Relaxed structures from a DFT study of gaseous PtCl2; name: platinum dichloride

They can include metastable forms and fragments. An ion may have rearranged or come apart. Learned potentials proposed many of the starting structures.

The neutral form of PtCl2 (2 Cl and 1 Pt atoms, triplet), relaxed in ωB97X-D3(BJ):
3
pbc="F F F"
Pt 0 0.001 0
Cl -1.806 0.469 1.087
Cl 1.806 -0.47 -1.087

The cation of PtCl2 (2 Cl and 1 Pt atoms, charge +1, quartet), relaxed in ωB97X-D3(BJ):
3
pbc="F F F"
Pt 0.001 0 0.002
Cl -1.783 0.446 1.081
Cl 1.782 -0.446 -1.083

The anion of PtCl2 (2 Cl and 1 Pt atoms, charge -1, doublet), relaxed in ωB97X-D3(BJ):
3
pbc="F F F"
Pt 0.001 0.003 0
Cl -1.886 0.497 1.139
Cl 1.885 -0.5 -1.139
